Relaxed crystal structures

Sr2HgO3 (R-3m), relaxed in r2SCAN+rVV10:
{"group": "R-3m", "cell": {"a": 3.722, "c": 28.024}, "sites": [["Hg", "3a", 0, 0, 0], ["Sr", "6c", 0, 0, 0.2191], ["O", "6c", 0, 0, 0.07], ["O", "3b", 0, 0, 0.5]]}

LiSr10Au3O15 (Cm), relaxed in r2SCAN+rVV10:
{"group": "Cm", "cell": {"a": 5.285, "b": 13.043, "c": 13.081, "beta": 93.68}, "sites": [["Au", "2a", 0.6, 0, 0.2], ["Li", "2a", 0.1959, 0, 0.3903], ["Au", "2a", 0.7905, 0, 0.5958], ["Au", "2a", 0.4139, 0, 0.7897], ["O", "2a", 0.3007, 0, 0.1031], ["O", "2a", 0.9105, 0, 0.2951], ["O", "2a", 0.4922, 0, 0.4992], ["O", "2a", 0.0887, 0, 0.6987], ["O", "2a", 0.7025, 0, 0.889], ["O", "4b", 0.0043, 0.1765, -0.0044], ["O", "4b", 0.5988, 0.1557, 0.1974], ["O", "4b", 0.1999, 0.1631, 0.4002], ["O", "4b", 0.7925, 0.1558, 0.5961], ["O", "4b", 0.4109, 0.1557, 0.7918], ["Sr", "4b", 0.0011, 0.3571, -0.0014], ["Sr", "4b", 0.5923, 0.3535, 0.1859], ["Sr", "4b", 0.2028, 0.3493, 0.3922], ["Sr", "4b", 0.7881, 0.3487, 0.5874], ["Sr", "4b", 0.42, 0.3505, 0.8149]]}

Tl2Sr3O4 (P-3m1), relaxed in r2SCAN+rVV10:
{"group": "P-3m1", "cell": {"a": 3.618, "c": 15.044}, "sites": [["Sr", "1a", 0, 0, 0], ["O", "2d", "1/3", "2/3", 0.0989], ["Sr", "2d", "1/3", "2/3", 0.802], ["O", "2c", 0, 0, 0.2917], ["Tl", "2d", "1/3", "2/3", 0.3925]]}

NaTlSr3O4 (R-3m), relaxed in r2SCAN+rVV10:
{"group": "R-3m", "cell": {"a": 3.65, "c": 81.304}, "sites": [["Na", "6c", 0, 0, 0.3236], ["O", "6c", 0, 0, 0.3538], ["Sr", "6c", 0, 0, 0.0385], ["O", "6c", 0, 0, 0.2766], ["Sr", "6c", 0, 0, 0.4082], ["O", "6c", 0, 0, 0.0931], ["Sr", "6c", 0, 0, 0.222], ["O", "6c", 0, 0, 0.4619], ["Tl", "6c", 0, 0, 0.147]]}

NaTl5Sr9O12 (P31m), relaxed in r2SCAN+rVV10:
{"group": "P31m", "cell": {"a": 6.256, "c": 14.889}, "sites": [["Sr", "3c", 0.3331, 0, 0], ["O", "1a", 0, 0, 0.0986], ["O", "2b", "1/3", "2/3", 0.0988], ["Sr", "3c", 0.6665, 0, 0.2003], ["O", "3c", 0.3337, 0, 0.295], ["Na", "1a", 0, 0, 0.3762], ["Tl", "2b", "1/3", "2/3", 0.3924], ["Tl", "3c", 0.6664, 0, 0.6029], ["O", "3c", 0.3381, 0, 0.7036], ["Sr", "1a", 0, 0, 0.799], ["Sr", "2b", "1/3", "2/3", 0.8], ["O", "3c", 0.6679, 0, 0.8986]]}

Na2Tl4Sr9O12 (C2/m), relaxed in r2SCAN+rVV10:
{"group": "C2/m", "cell": {"a": 6.221, "b": 10.843, "c": 14.648, "beta": 86.32}, "sites": [["Sr", "2a", 0, 0, 0], ["Sr", "4g", 0, 0.3333, 0], ["O", "4i", 0.3193, 0, 0.1019], ["O", "8j", 0.3176, 0.3336, 0.1022], ["Sr", "4i", 0.6357, 0, 0.2043], ["Sr", "8j", 0.6366, 0.3333, 0.2044], ["O", "4i", -0.0432, 0, 0.2982], ["O", "8j", -0.0453, 0.3305, 0.3044], ["Na", "4i", 0.2723, 0, 0.3854], ["Tl", "8j", 0.2721, 0.3374, 0.4002]]}

LiTl5Sr9O12 (P31m), relaxed in r2SCAN+rVV10:
{"group": "P31m", "cell": {"a": 6.233, "c": 14.958}, "sites": [["Sr", "3c", 0.3324, 0, 0], ["O", "1a", 0, 0, 0.0994], ["O", "2b", "1/3", "2/3", 0.0992], ["Sr", "3c", 0.6613, 0, 0.1999], ["O", "3c", 0.314, 0, 0.2956], ["Li", "1a", 0, 0, 0.342], ["Tl", "2b", "1/3", "2/3", 0.394], ["Tl", "3c", 0.6674, 0, 0.6036], ["O", "3c", 0.3361, 0, 0.7049], ["Sr", "1a", 0, 0, 0.7996], ["Sr", "2b", "1/3", "2/3", 0.8003], ["O", "3c", 0.6674, 0, 0.8996]]}

RbNaTl6Sr12O16 (P3m1), relaxed in r2SCAN+rVV10:
{"group": "P3m1", "cell": {"a": 7.227, "c": 15.221}, "sites": [["Sr", "1a", 0, 0, 0], ["Sr", "3d", 0.5004, 0.4996, -0.0004], ["O", "1c", "2/3", "1/3", 0.0978], ["O", "3d", 0.1654, 0.8346, 0.0962], ["Sr", "1b", "1/3", "2/3", 0.1923], ["Sr", "3d", 0.8323, 0.1677, 0.1966], ["O", "1a", 0, 0, 0.2894], ["O", "3d", 0.4945, 0.5055, 0.2873], ["Rb", "1c", "2/3", "1/3", 0.4113], ["Tl", "3d", 0.1708, 0.8292, 0.3835], ["Na", "1b", "1/3", "2/3", 0.6304], ["Tl", "3d", 0.8327, 0.1673, 0.6146], ["O", "1a", 0, 0, 0.7099], ["O", "3d", 0.5001, 0.4999, 0.7092], ["Sr", "1c", "2/3", "1/3", 0.803], ["Sr", "3d", 0.1671, 0.8329, 0.804], ["O", "1b", "1/3", "2/3", 0.9013], ["O", "3d", 0.8332, 0.1668, 0.9008]]}

CsNaTl6Sr12O16 (P3m1), relaxed in r2SCAN+rVV10:
{"group": "P3m1", "cell": {"a": 7.232, "c": 15.572}, "sites": [["Sr", "1a", 0, 0, 0], ["Sr", "3d", 0.5005, 0.4995, -0.0006], ["O", "1c", "2/3", "1/3", 0.0954], ["O", "3d", 0.1653, 0.8347, 0.0936], ["Sr", "1b", "1/3", "2/3", 0.187], ["Sr", "3d", 0.8321, 0.1679, 0.1922], ["O", "1a", 0, 0, 0.2819], ["O", "3d", 0.4935, 0.5065, 0.2803], ["Cs", "1c", "2/3", "1/3", 0.4164], ["Tl", "3d", 0.1709, 0.8291, 0.3742], ["Na", "1b", "1/3", "2/3", 0.6394], ["Tl", "3d", 0.8334, 0.1666, 0.6231], ["O", "1a", 0, 0, 0.7175], ["O", "3d", 0.5003, 0.4997, 0.715], ["Sr", "1c", "2/3", "1/3", 0.8071], ["Sr", "3d", 0.167, 0.833, 0.8085], ["O", "1b", "1/3", "2/3", 0.9033], ["O", "3d", 0.833, 0.167, 0.9027]]}
